Relaxed structures from a DFT study of the aqueous cleavage of the In-O bond of In(OH)2(H2O)-OZn(OH)(H2O)2 (a cluster model of an oxide of In, Ga, Zn or Sn, such as IGZO or ITO) by H3PO4; 3 further explicit waters

They can include metastable forms and fragments. Learned potentials proposed many of the starting structures.

The reactants' complex (18 H, 1 In, 14 O, 1 P and 1 Zn atoms, singlet), relaxed in B3LYP-D4 in a continuum of water:
35
pbc="F F F"
O -2.311 1.218 -0.95
Zn -0.362 1.677 -0.815
O -0.427 3.298 0.37
O 0.463 1.732 -2.636
O 0.57 0.228 0.111
In 1.069 -1.481 -1.049
O 3.266 -1.435 -0.408
O 1.547 -0.591 -2.865
O 0.68 -3.225 -0.025
O -2.605 -1.1 0.058
P -2.187 -1.425 1.516
O -1.117 -0.428 1.995
O -1.497 -2.886 1.471
O -3.364 -1.551 2.45
O -1.643 2.155 2.371
O -1.018 -1.75 -1.867
O 3.058 0.865 0.928
H -2.489 0.314 -0.489
H 0.443 3.655 0.615
H -0.03 -0.051 0.873
H 0.962 0.845 -2.797
H 1.102 2.448 -2.781
H 3.509 -2.193 0.15
H 2.509 -0.546 -2.979
H -0.667 -2.967 0.908
H 1.433 -3.462 0.538
H -2.903 1.867 -0.539
H 2.087 0.756 0.742
H -0.853 2.958 1.225
H -1.475 1.172 2.261
H -1.368 2.368 3.275
H -1.68 -1.533 -1.121
H -1.217 -1.132 -2.589
H 3.144 0.821 1.892
H 3.37 -0.621 0.164

The products' complex (18 H, 1 In, 14 O, 1 P and 1 Zn atoms, singlet), relaxed in B3LYP-D4 in a continuum of water:
35
pbc="F F F"
O -0.861 2.802 -2.031
Zn -1.308 1.999 -0.227
O -2.423 0.442 -0.393
O -2.104 3.568 0.815
O 0.399 1.563 0.681
In 0.802 -1.842 -0.61
O 1.19 -3.483 -1.788
O 1.724 0.01 -0.954
O 2.61 -2.407 0.654
O -2.404 -0.826 1.875
P -0.953 -1.407 2.245
O -0.017 -0.217 2.503
O -0.484 -2.202 0.988
O -1.136 -2.316 3.429
O 0.535 0.883 -3.134
O -0.95 -1.129 -1.843
O 2.576 -0.744 2.689
H -0.367 3.637 -1.992
H -3.304 0.621 -0.751
H 0.99 1.044 0.048
H -1.718 3.714 1.696
H -3.067 3.533 0.953
H 0.488 -3.577 -2.448
H 2.68 -0.04 -0.806
H 2.561 -3.321 0.978
H 2.654 -1.823 1.474
H -0.292 2.153 -2.548
H 0.218 0.897 1.426
H -2.439 -0.327 0.992
H 1.069 0.965 -3.938
H 1.151 0.597 -2.396
H -1.579 -0.548 -1.293
H -0.595 -0.526 -2.533
H 1.594 -0.544 2.69
H 2.759 -1.146 3.551

An intermediate (18 H, 1 In, 14 O, 1 P and 1 Zn atoms, singlet), relaxed in B3LYP-D4 in a continuum of water:
35
pbc="F F F"
O 1.873 1.543 -2.662
Zn 0.053 1.238 -1.813
O -0.097 -0.703 -2.401
O -1.588 2.195 -2.08
O 0.436 1.422 0.138
In 0.557 -0.226 1.446
O -0.1 -2.116 0.57
O 0.941 -0.039 3.462
O -1.626 0.065 1.929
O 1.83 -2.108 -1.224
P 2.95 -1.249 -0.634
O 4.241 -2.19 -0.372
O 3.465 -0.168 -1.556
O 2.529 -0.718 0.759
O -1.15 1.461 4.215
O -2.97 0.905 -0.263
O -2.238 -1.598 -0.97
H 2.233 2.431 -2.514
H 0.656 -1.253 -2.036
H -0.916 -1.102 -2.019
H -2.511 1.456 -0.982
H -1.945 2.064 -2.97
H 0.597 -2.299 -0.132
H 1.885 0.12 3.617
H -1.675 0.681 2.704
H -2.138 0.467 1.177
H -0.956 -2.002 0.074
H 4.061 -2.935 0.226
H 2.531 0.891 -2.236
H -0.272 1.014 4.072
H -0.978 2.407 4.101
H -3.882 1.224 -0.198
H -0.183 2.072 0.507
H -2.946 -2.211 -1.215
H -2.666 -0.738 -0.721

An intermediate (18 H, 1 In, 14 O, 1 P and 1 Zn atoms, singlet), relaxed in B3LYP-D4 in a continuum of water:
35
pbc="F F F"
O 2.031 0.463 1.104
Zn 0.291 1.123 1.802
O 0.005 3.051 1.393
O 0.173 0.453 3.675
O -1.078 0.301 0.605
In -0.841 0.819 -1.489
O 0.974 0.966 -2.469
O -0.979 2.864 -0.916
O -2.557 0.339 -2.543
O -0.267 -1.609 -1.606
P 0.433 -2.482 -0.432
O 1.749 -1.809 -0.15
O -0.573 -2.253 0.806
O 0.426 -3.931 -0.776
O 0.389 -2.144 3.431
O -2.564 -2.287 -2.59
O 2.729 2.1 -0.856
H 2.382 1.086 0.401
H 0.805 3.599 1.408
H -0.374 3.072 0.411
H -0.649 0.664 4.147
H 0.253 -0.556 3.663
H 1.281 0.074 -2.689
H -1.98 0.527 0.887
H -2.718 -1.296 -2.645
H -3.314 0.821 -2.176
H 3.617 1.979 -1.222
H 2.101 1.686 -1.525
H -0.57 3.44 -1.579
H 0.113 -2.293 2.498
H 1.316 -2.426 3.471
H -2.548 -2.604 -3.506
H -1.108 -2.024 -1.996
H -0.867 -1.288 0.827
H 1.919 -0.426 0.638

The products' complex (18 H, 1 In, 14 O, 1 P and 1 Zn atoms, singlet), relaxed in B3LYP-D4 in a continuum of water:
35
pbc="F F F"
O -0.853 2.821 -2.009
Zn -1.329 1.988 -0.227
O -2.433 0.424 -0.397
O -2.246 3.51 0.782
O 0.378 1.552 0.686
In 0.798 -1.847 -0.616
O 1.191 -3.486 -1.796
O 1.717 0.008 -0.949
O 2.604 -2.412 0.652
O -2.418 -0.851 1.866
P -0.966 -1.429 2.237
O -0.035 -0.237 2.502
O -0.492 -2.216 0.977
O -1.148 -2.344 3.416
O 0.534 0.901 -3.123
O -0.95 -1.13 -1.853
O 2.56 -0.752 2.69
H -0.346 3.646 -1.95
H -3.316 0.6 -0.754
H 0.973 1.038 0.053
H -1.665 4.234 1.072
H -2.741 3.238 1.574
H 0.494 -3.576 -2.462
H 2.672 -0.039 -0.796
H 2.555 -3.326 0.974
H 2.643 -1.829 1.473
H -0.285 2.172 -2.53
H 0.197 0.883 1.428
H -2.452 -0.349 0.985
H 1.07 0.989 -3.925
H 1.147 0.607 -2.386
H -1.585 -0.557 -1.301
H -0.594 -0.52 -2.535
H 1.578 -0.556 2.691
H 2.744 -1.156 3.552

An intermediate (18 H, 1 In, 14 O, 1 P and 1 Zn atoms, singlet), relaxed in B3LYP-D4 in a continuum of water:
35
pbc="F F F"
O 1.006 1.756 -2.721
Zn -0.394 1.801 -1.404
O -1.948 0.639 -1.483
O -0.855 3.458 -0.356
O 0.673 0.625 0.003
In 0.922 -1.629 -0.685
O 2.11 -0.483 -2.18
O 1.466 -3.513 -1.344
O 2.596 -1.469 0.803
O -2.69 -0.624 0.674
P -1.502 -1.111 1.633
O -0.708 0.164 2.037
O -0.56 -2.015 0.794
O -2.124 -1.836 2.785
O 1.735 -0.421 3.067
O -0.736 -1.495 -2.2
O -1.788 2.621 1.938
H 1.674 0.417 -2.474
H -2.682 0.972 -2.019
H 0.143 0.54 0.898
H -0.116 4.067 -0.192
H -1.221 3.193 0.55
H 2.264 -0.997 -2.989
H 2.006 -3.951 -0.67
H 3.018 -2.327 0.971
H 2.297 -1.116 1.7
H 0.662 1.801 -3.625
H 1.544 1.001 0.214
H -2.404 -0.102 -0.149
H 1.664 -1.059 3.794
H 0.8 -0.206 2.814
H -1.323 -2.263 -2.118
H -1.314 -0.673 -1.997
H -2.755 2.551 1.912
H -1.458 1.685 2.019
